Relaxed surfaces of RbPrSe4 (P4/nbm)

Miller indices refer to the conventional cell with roughly a = 6.4 Å, c = 8.8 Å. A slab's termination, or an adsorbate's site, needn't be the most stable one. Unless it was free, the lattice is the bulk crystal's, which may come from another functional.

A (001) slab (4 Pr, 4 Rb and 16 Se atoms), relaxed in r2SCAN+rVV10:
24
Lattice="6.3965 0 0 0 6.3965 0 0 0 33.0877" pbc="T T F"
Rb 4.797 4.797 8.222
Se 3.982 0.722 10.453
Se 5.613 2.476 10.453
Se 2.476 3.982 10.453
Se 0.722 5.613 10.453
Pr 1.599 1.599 12.157
Pr 4.797 4.797 12.329
Se 5.691 0.799 14.04
Se 3.904 2.399 14.04
Se 0.799 3.904 14.04
Se 2.399 5.691 14.04
Rb 4.797 4.797 16.521
Rb 1.599 1.599 16.567
Se 3.998 0.706 19.047
Se 5.597 2.493 19.047
Se 2.493 3.998 19.047
Se 0.706 5.597 19.047
Pr 1.599 1.599 20.759
Pr 4.797 4.797 20.931
Se 5.675 0.784 22.635
Se 3.92 2.415 22.635
Se 0.784 3.92 22.635
Se 2.415 5.675 22.635
Rb 1.599 1.599 24.866

A (113) slab (10 Pr, 10 Rb and 40 Se atoms), relaxed in r2SCAN+rVV10:
60
Lattice="9.046 0 0 4.523 16.0616 0 0 0 28.0004" pbc="T T F"
Se 2.293 5.728 7.715
Rb 4.478 14.649 7.891
Se 2.266 2.549 8.361
Se 5.575 1.607 8.815
Se 7.966 1.595 8.921
Pr 9.178 4.329 9.427
Se 5.589 7.075 9.45
Se 2.218 0.415 9.496
Pr 4.412 4.31 9.454
Se 7.994 7.084 9.491
Se 2.264 6.45 9.975
Rb 9.018 10.231 10.39
Rb 4.528 10.116 10.526
Se 11.364 14.605 10.566
Se 5.576 13.582 11.212
Se 7.979 13.507 11.265
Pr 4.532 0.356 11.429
Se 6.812 4.322 11.356
Pr 9.048 0.438 11.598
Se 11.275 12.576 11.859
Se 3.445 3.242 12.058
Se 1.059 3.327 12.051
Se 6.728 2.24 12.549
Rb 4.538 6.543 12.782
Rb 9.028 6.602 12.786
Se 6.835 10.77 13.063
Se 2.33 0.433 13.628
Se 10.11 9.823 13.676
Se 3.459 9.728 13.777
Pr 4.524 12.598 13.97
Pr 9.045 12.66 14.031
Se 10.11 15.53 14.224
Se 12.505 15.435 14.325
Se 6.716 8.763 14.373
Se 6.734 14.488 14.938
Rb 9.064 2.594 15.214
Rb 4.508 2.653 15.219
Se 2.318 6.957 15.451
Se 7.987 5.869 15.95
Se 5.601 5.955 15.942
Se 11.34 12.682 16.141
Pr 9.045 8.759 16.402
Se 2.234 4.874 16.644
Pr 4.515 8.84 16.571
Se 5.59 11.751 16.736
Se 7.993 11.676 16.789
Se 11.251 10.653 17.435
Rb 9.041 15.143 17.474
Rb 4.551 15.027 17.611
Se 6.782 2.746 18.025
Se 1.052 2.112 18.51
Pr 4.634 4.887 18.546
Se 6.828 8.782 18.505
Se 3.457 2.122 18.551
Pr 8.914 4.867 18.573
Se 10.126 7.602 19.08
Se 3.471 7.59 19.185
Se 6.78 6.647 19.639
Rb 9.091 10.609 20.109
Se 6.753 3.468 20.286

A (111) slab (6 Pr, 6 Rb and 24 Se atoms), relaxed in r2SCAN+rVV10 with the first 14 atoms held:
36
Lattice="9.046 0 0 4.523 9.7115 0 0 0 27.9075" pbc="T T F"
Rb 4.523 6.552 11.953
Rb 9.046 6.552 11.953
Se 11.308 9.259 12.176
Se 5.586 3.286 12.789
Se 7.983 3.286 12.789
Se 2.262 2.728 13.85
Pr 4.523 0.643 13.954
Pr 9.046 0.643 13.954
Se 6.785 8.269 14.058
Se 10.109 7.711 15.118
Se 12.506 7.711 15.118
Se 6.785 1.738 15.732
Rb 4.523 4.445 15.955
Rb 9.046 4.445 15.955
Se 10.472 3.881 7.414
Se 2.302 1.806 8.14
Rb 6.543 7.902 8.397
Se 11.417 5.264 9.078
Se 6.766 4.637 9.353
Pr 9.032 2.788 9.948
Pr 4.545 2.869 10.007
Se 6.76 0.742 10.067
Se 3.438 0.13 11.025
Se 1.035 0.114 11.123
Se 2.23 3.852 11.681
Se 6.816 7.145 16.226
Se 3.489 1.172 16.785
Se 1.085 1.155 16.882
Se 6.809 0.544 17.84
Pr 4.501 8.128 17.901
Pr 9.06 8.209 17.959
Se 11.326 6.36 18.554
Se 6.675 5.733 18.83
Rb 2.503 3.094 19.51
Se 6.744 9.191 19.768
Se 7.62 7.116 20.494

A (110) slab (6 Pr, 6 Rb and 24 Se atoms), relaxed in r2SCAN+rVV10 with the first 16 atoms held:
36
Lattice="8.5939 0 0 0 9.046 0 0 0 29.4691" pbc="T T F"
Se 2.5 1.063 12.473
Se 2.5 3.46 12.473
Se 6.094 5.586 12.473
Se 6.094 7.983 12.473
Se 6.094 2.262 13.671
Se 2.5 6.785 13.671
Rb 0 0 14.735
Pr 4.297 0 14.735
Rb 0 4.523 14.735
Pr 4.297 4.523 14.735
Se 2.5 2.262 15.798
Se 6.094 6.785 15.798
Se 6.094 1.063 16.996
Se 6.094 3.46 16.996
Se 2.5 5.586 16.996
Se 2.5 7.983 16.996
Se 3.008 4.009 7.708
Se 5.585 8.532 7.708
Se 2.572 2.171 9.163
Se 6.022 6.694 9.163
Rb 0.09 4.449 9.891
Rb 8.504 8.972 9.891
Pr 4.234 4.436 10.267
Pr 4.36 8.959 10.267
Se 6.126 2.222 11.238
Se 2.468 6.745 11.238
Se 2.468 2.301 18.231
Se 6.126 6.824 18.231
Pr 4.36 0.087 19.202
Pr 4.234 4.61 19.202
Rb 8.504 0.074 19.578
Rb 0.09 4.597 19.578
Se 6.022 2.352 20.306
Se 2.572 6.875 20.306
Se 5.585 0.514 21.761
Se 3.008 5.037 21.761

A (001) slab (6 Pr, 6 Rb and 24 Se atoms), relaxed in r2SCAN+rVV10 with the first 14 atoms held:
36
Lattice="6.3965 0 0 0 6.3965 0 0 0 41.6816" pbc="T T F"
Rb 1.599 1.599 16.544
Rb 4.797 4.797 16.544
Se 3.95 0.752 19.044
Se 5.645 2.446 19.044
Se 2.446 3.95 19.044
Se 0.752 5.645 19.044
Pr 1.599 1.599 20.841
Pr 4.797 4.797 20.841
Se 5.645 0.752 22.638
Se 3.95 2.446 22.638
Se 0.752 3.95 22.638
Se 2.446 5.645 22.638
Rb 1.599 1.599 25.138
Rb 4.797 4.797 25.138
Rb 4.797 4.797 8.222
Se 3.982 0.722 10.453
Se 5.613 2.476 10.453
Se 2.476 3.982 10.453
Se 0.722 5.613 10.453
Pr 1.599 1.599 12.157
Pr 4.797 4.797 12.329
Se 5.691 0.799 14.04
Se 3.904 2.399 14.04
Se 0.799 3.904 14.04
Se 2.399 5.691 14.04
Se 3.998 0.706 27.641
Se 5.597 2.493 27.641
Se 2.493 3.998 27.641
Se 0.706 5.597 27.641
Pr 1.599 1.599 29.352
Pr 4.797 4.797 29.525
Se 5.675 0.784 31.228
Se 3.92 2.415 31.228
Se 0.784 3.92 31.228
Se 2.415 5.675 31.228
Rb 1.599 1.599 33.46

A (001) slab with H added as an adsorbate (1 H, 2 Pr, 2 Rb and 8 Se atoms, net moment 0.1 μB), relaxed in r2SCAN+rVV10 with the first 7 atoms held:
13
Lattice="6.3965 0 0 0 6.3965 0 0 0 24.4939" pbc="T T F"
Rb 4.797 4.797 6.959
Se 4.022 0.686 9.216
Se 5.573 2.513 9.216
Se 2.513 4.022 9.216
Se 0.686 5.573 9.216
Pr 1.599 1.599 10.834
Pr 4.797 4.797 11.16
H 4.798 1.601 12.638
Se 6.017 0.505 12.841
Se 3.579 2.695 12.841
Se 0.77 3.923 12.836
Se 2.43 5.673 12.841
Rb 1.599 1.602 15.13

A (001) slab with H added as an adsorbate (1 H, 2 Pr, 2 Rb and 8 Se atoms, net moment 0.3 μB), relaxed in r2SCAN+rVV10 with the first 7 atoms held:
13
Lattice="6.3965 0 0 0 6.3965 0 0 0 24.4939" pbc="T T F"
Rb 4.797 4.797 6.959
Se 4.022 0.686 9.216
Se 5.573 2.513 9.216
Se 2.513 4.022 9.216
Se 0.686 5.573 9.216
Pr 1.599 1.599 10.834
Pr 4.797 4.797 11.16
Se 5.722 0.766 12.809
Se 3.658 2.605 12.785
Se 2.504 5.782 12.81
Se 0.88 4.007 12.881
H 6.19 5.654 13.141
Rb 1.6 1.6 15.075

A (001) slab (2 Pr, 2 Rb and 8 Se atoms), relaxed in r2SCAN+rVV10 with the first 7 atoms held:
12
Lattice="6.3965 0 0 0 6.3965 0 0 0 24.4939" pbc="T T F"
Rb 4.797 4.797 6.959
Se 4.022 0.686 9.216
Se 5.573 2.513 9.216
Se 2.513 4.022 9.216
Se 0.686 5.573 9.216
Pr 1.599 1.599 10.834
Pr 4.797 4.797 11.16
Se 5.709 0.821 12.786
Se 3.89 2.383 12.783
Se 0.827 3.889 12.783
Se 2.384 5.713 12.785
Rb 1.603 1.6 15.041

A (213) slab (12 Pr, 12 Rb and 48 Se atoms), relaxed in r2SCAN+rVV10 with the first 28 atoms held:
72
Lattice="12.4774 0 0 3.2792 13.9221 0 0 0 28.0056" pbc="T T F"
Se 10.985 8.823 11.938
Se 4.362 2.948 11.959
Se 10.116 5.398 11.998
Se 6.772 13.445 12.019
Se 5.23 8.709 12.435
Se 4.362 5.283 12.495
Pr 7.239 6.377 12.485
Rb 13.478 6.377 12.485
Se 9.248 8.453 13.547
Pr 7.239 10.785 13.497
Rb 13.478 10.785 13.497
Se 10.116 11.879 13.486
Se 6.837 0.292 14.023
Se 7.706 3.717 13.962
Se 3.493 8.339 14.043
Se 4.362 11.765 13.983
Se 1.083 0.178 14.519
Pr 3.96 1.271 14.509
Rb 10.199 1.271 14.509
Se 1.951 3.603 14.459
Pr 3.96 5.68 15.521
Rb 10.199 5.68 15.521
Se 6.837 6.773 15.51
Se 5.968 3.348 15.571
Se 13.56 6.659 16.007
Se 6.837 9.109 16.047
Se 7.706 12.534 15.986
Se 12.691 3.234 16.068
Se 0.572 2.402 7.863
Se 10.7 9.835 8.006
Rb 4.528 2.425 8.287
Se 8.667 5.001 8.398
Se 7.665 0.898 8.69
Pr 10.148 2.383 8.676
Se 13.231 6.409 8.745
Se 12.667 9.626 9.315
Se 12.698 4.188 9.4
Rb 4.293 6.978 9.461
Pr 10.466 7.272 9.512
Se 6.867 4.627 9.944
Se 7.593 8.117 9.947
Se 14.348 13.879 10.098
Rb 4.359 11.561 10.442
Pr 10.519 11.608 10.41
Se 8.532 13.86 10.388
Se 7.661 10.449 10.487
Pr 7.247 1.896 11.474
Se 10.135 3.045 11.545
Rb 1.031 1.847 11.574
Se 12.624 13.423 11.683
Se 14.332 12.556 16.323
Rb 10.167 10.21 16.432
Se 13.542 9.012 16.46
Pr 3.952 10.161 16.532
Se 3.538 1.608 17.519
Pr 0.679 0.449 17.596
Rb 6.84 0.495 17.564
Se 5.946 12.119 17.617
Se 12.608 12.1 17.908
Se 3.606 3.94 18.059
Se 4.332 7.429 18.061
Pr 13.21 4.784 18.494
Rb 6.906 5.079 18.544
Se 10.978 7.868 18.605
Se 11.009 2.431 18.691
Se 10.446 5.647 19.26
Pr 13.528 9.674 19.33
Se 3.534 11.159 19.316
Se 2.532 7.056 19.608
Rb 6.671 9.631 19.718
Se 12.977 2.222 20
Se 10.627 9.655 20.143

A (311) slab (12 Pr, 12 Rb and 48 Se atoms), relaxed in r2SCAN+rVV10:
72
Lattice="10.7131 0 0 0.7445 16.6697 0 0 0 27.7137" pbc="T T F"
Se 7.337 6.82 7.921
Se 2.006 15.373 8.162
Se 3.864 13.89 8.341
Se 9.164 11.7 8.423
Rb 7.38 14.732 8.388
Se 2.519 1.78 8.944
Se 9.009 5.502 8.964
Se 6.475 1.327 9.161
Pr 6.239 4.338 9.234
Pr 1.133 12.715 9.208
Se 11.013 8.267 9.768
Rb 4.69 10.111 9.841
Rb 9.859 2.014 9.863
Se 3.41 3.736 10.017
Se 8.119 10.93 10.444
Se 5.376 6.785 10.522
Pr 8.274 7.828 10.829
Se 1.346 10.174 10.776
Pr 3.269 16.212 10.82
Se 9.998 14.021 10.981
Se 5.452 0.489 11.176
Se 3.218 13.106 11.292
Se 7.301 3.557 11.839
Rb 1.019 5.529 11.764
Se 11.158 15.872 11.969
Rb 6.638 13.721 12.081
Se 1.558 1.975 12.392
Se 4.334 6.153 12.602
Se 8.307 5.487 12.836
Pr 4.387 3.068 12.869
Se 6.291 9.122 12.865
Pr 10.108 11.406 12.866
Se 10.136 8.36 13.179
Se 2.212 12.532 13.424
Se 4.184 15.522 13.678
Rb 2.846 9.085 13.848
Rb 7.867 0.733 13.866
Se 7.274 10.966 14.035
Se 9.245 13.956 14.29
Se 0.577 1.458 14.535
Se 4.422 0.696 14.849
Pr 6.326 6.75 14.845
Pr 1.35 15.082 14.848
Se 2.406 4.331 14.877
Se 6.379 3.665 15.112
Se 9.155 7.843 15.321
Rb 4.819 12.766 15.633
Se 11.013 10.616 15.745
Se 3.412 6.261 15.875
Rb 9.694 4.289 15.95
Se 8.24 13.382 16.422
Se 5.261 9.329 16.538
Se 1.459 12.467 16.733
Pr 2.44 1.99 16.885
Pr 8.189 10.276 16.894
Se 10.112 16.314 16.937
Se 5.337 3.033 17.192
Se 3.338 15.557 17.27
Se 7.303 6.082 17.697
Se 10.413 1.551 17.946
Rb 0.854 7.804 17.851
Rb 6.768 16.377 17.873
Pr 4.474 5.48 18.48
Pr 10.325 13.772 18.506
Se 4.238 8.491 18.553
Se 1.704 4.316 18.75
Se 8.195 8.038 18.769
Rb 4.077 11.756 19.326
Se 2.293 14.788 19.291
Se 7.594 12.597 19.373
Se 9.451 11.115 19.552
Se 3.376 2.998 19.793

A (310) slab (12 Pr, 12 Rb and 48 Se atoms), relaxed in r2SCAN+rVV10:
72
Lattice="8.5939 0 0 0 20.2276 0 0 0 26.9649" pbc="T T F"
Se 3.589 9.706 7.508
Se 5.005 19.819 7.508
Se 5.876 9.599 8.14
Se 2.718 19.713 8.14
Se 5.992 4.641 8.236
Se 2.602 14.755 8.236
Rb 8.583 6.859 8.512
Rb 0.011 16.973 8.512
Pr 4.4 7.071 8.779
Pr 4.194 17.185 8.779
Se 2.463 2.946 8.899
Se 6.131 13.059 8.899
Se 2.466 5.089 9.965
Se 6.128 15.203 9.965
Pr 4.228 1.04 10.335
Rb 8.531 1.142 10.284
Pr 4.366 11.154 10.335
Rb 0.063 11.256 10.284
Se 6.033 3.559 10.374
Se 2.522 8.635 10.417
Se 2.561 13.672 10.374
Se 6.072 18.749 10.417
Se 6.174 7.035 11.072
Se 2.42 17.149 11.072
Se 6.156 9.262 11.956
Se 2.438 19.376 11.956
Se 2.468 2.476 12.363
Se 6.126 12.59 12.363
Rb 8.583 4.942 12.523
Pr 4.246 5.008 12.505
Rb 0.011 15.056 12.523
Pr 4.348 15.122 12.505
Se 2.474 7.571 12.593
Se 6.12 17.684 12.593
Se 6.029 0.986 12.882
Se 2.565 11.1 12.882
Se 6.029 3.059 14.083
Se 2.565 13.173 14.083
Se 6.12 6.589 14.372
Rb 0.011 9.217 14.442
Se 2.474 16.703 14.372
Rb 8.583 19.331 14.442
Pr 4.348 9.151 14.46
Pr 4.246 19.265 14.46
Se 2.468 1.57 14.601
Se 6.126 11.683 14.601
Se 2.438 4.897 15.009
Se 6.156 15.011 15.009
Se 2.42 7.124 15.892
Se 6.174 17.238 15.892
Se 6.072 5.524 16.548
Se 2.522 15.638 16.548
Se 6.033 0.487 16.59
Pr 4.228 3.005 16.629
Se 2.561 10.601 16.59
Pr 4.366 13.119 16.629
Rb 8.531 2.903 16.681
Rb 0.063 13.017 16.681
Se 6.128 9.07 17
Se 2.466 19.184 17
Se 2.463 1.1 18.066
Se 6.131 11.214 18.066
Pr 4.194 7.089 18.185
Pr 4.4 17.202 18.185
Rb 0.011 7.3 18.452
Rb 8.583 17.414 18.452
Se 2.602 9.518 18.729
Se 5.992 19.632 18.729
Se 2.718 4.56 18.825
Se 5.876 14.674 18.825
Se 5.005 4.454 19.457
Se 3.589 14.567 19.457

A (211) slab (8 Pr, 8 Rb and 32 Se atoms), relaxed in r2SCAN+rVV10:
48
Lattice="10.7131 0 0 -3.0747 12.0926 0 0 0 25.3997" pbc="T T F"
Se -0.888 10.739 7.203
Se 8.885 6.714 7.847
Rb 4.283 11.24 8.32
Se 2.581 2.887 8.364
Pr 6.473 5.351 8.366
Se -2.505 12.001 8.382
Se 6.559 2.399 8.712
Se 0.763 10.54 8.884
Se 3.536 4.994 8.992
Se 5.487 8.062 9.018
Rb -0.722 3.405 9.081
Pr 8.299 9.145 9.413
Rb 0.986 7.011 10.281
Pr 2.542 0.955 10.622
Se 5.47 2.087 10.831
Se 7.344 5.107 11.11
Se 4.398 7.891 11.153
Se 6.259 10.741 11.216
Se 1.552 3.636 11.621
Se -0.554 10.084 11.56
Se 10.397 0.72 11.789
Se 8.384 7.155 11.765
Pr 4.342 4.835 11.942
Rb 2.828 10.951 12.16
Rb 7.886 2.583 13.24
Pr 6.371 8.699 13.458
Se 3.391 0.721 13.611
Se 2.329 6.379 13.634
Se 0.554 3.45 13.839
Se -1.552 9.898 13.779
Se 4.454 2.793 14.184
Se 6.315 5.643 14.246
Se 3.369 8.427 14.29
Se 5.243 11.447 14.569
Pr 0.533 0.487 14.778
Rb -0.986 6.523 15.119
Pr 2.414 4.389 15.986
Rb 0.722 10.129 16.318
Se 5.226 5.472 16.381
Se 7.177 8.54 16.408
Se 9.95 2.994 16.516
Se 4.154 11.135 16.688
Se 2.505 1.533 17.017
Pr 4.24 8.183 17.034
Se -2.581 10.647 17.036
Rb 6.43 2.294 17.08
Se 1.828 6.82 17.553
Se 0.888 2.795 18.197

A (213) slab (12 Pr, 12 Rb and 48 Se atoms), relaxed in r2SCAN+rVV10:
72
Lattice="12.4774 0 0 3.2792 13.9221 0 0 0 29.1569" pbc="T T F"
Se 11.975 1.142 7.997
Se 4.03 2.115 8.703
Rb 7.471 2.962 8.914
Se 3.965 4.487 9.157
Pr 1.291 3.02 9.318
Se 3.946 8.099 9.312
Se 10.986 4.302 9.518
Se 10.21 0.92 9.583
Se 11.92 10.098 9.917
Se 10.988 6.648 10.025
Rb 7.517 7.719 10.01
Pr 13.749 7.785 10.407
Rb 7.588 12.6 10.835
Se 3.469 9.833 10.918
Pr 13.8 12.237 11.028
Se 4.176 13.059 11.056
Se 1.807 4.989 11.536
Se 10.126 9.793 11.49
Se 10.948 13.183 11.546
Se 0.998 1.447 11.762
Se 8.521 4.937 11.95
Se 7.707 1.592 12.086
Pr 10.569 2.644 12.104
Rb 4.333 2.715 12.123
Rb 4.324 7.086 12.904
Pr 10.467 7.063 13.035
Se 12.514 4.815 13.202
Se 13.354 8.175 13.291
Se 7.624 8.067 13.53
Se 6.801 4.693 13.614
Se 13.503 10.552 13.567
Se 14.248 13.85 13.563
Se 7.716 10.429 13.957
Rb 4.364 11.437 14.022
Se 8.546 13.767 13.985
Pr 10.574 11.474 14.061
Rb 0.915 2.014 15.134
Pr 7.183 1.977 15.096
Se 10.041 3.022 15.2
Se 12.49 13.605 15.172
Se 10.957 8.758 15.543
Se 4.254 2.899 15.59
Se 10.133 5.384 15.627
Se 6.789 13.523 15.594
Se 4.403 5.275 15.865
Se 5.243 8.636 15.955
Pr 7.29 6.388 16.122
Rb 13.433 6.365 16.252
Rb 13.424 10.736 17.034
Pr 7.188 10.807 17.053
Se 10.05 11.858 17.071
Se 9.237 8.514 17.207
Se 4.282 12.004 17.395
Se 6.809 0.267 17.61
Se 3.473 8.461 17.621
Se 7.631 3.658 17.667
Se 1.104 0.392 18.101
Pr 3.957 1.214 18.129
Se 1.811 3.618 18.239
Rb 10.169 0.851 18.322
Pr 4.008 5.665 18.75
Rb 10.241 5.732 19.147
Se 6.769 6.803 19.132
Se 5.837 3.353 19.24
Se 6.771 9.149 19.639
Se 7.547 12.531 19.574
Se 1.334 5.352 19.845
Pr 3.989 10.431 19.839
Se 13.792 8.964 20
Rb 10.287 10.489 20.243
Se 13.728 11.336 20.453
Se 5.783 12.309 21.16
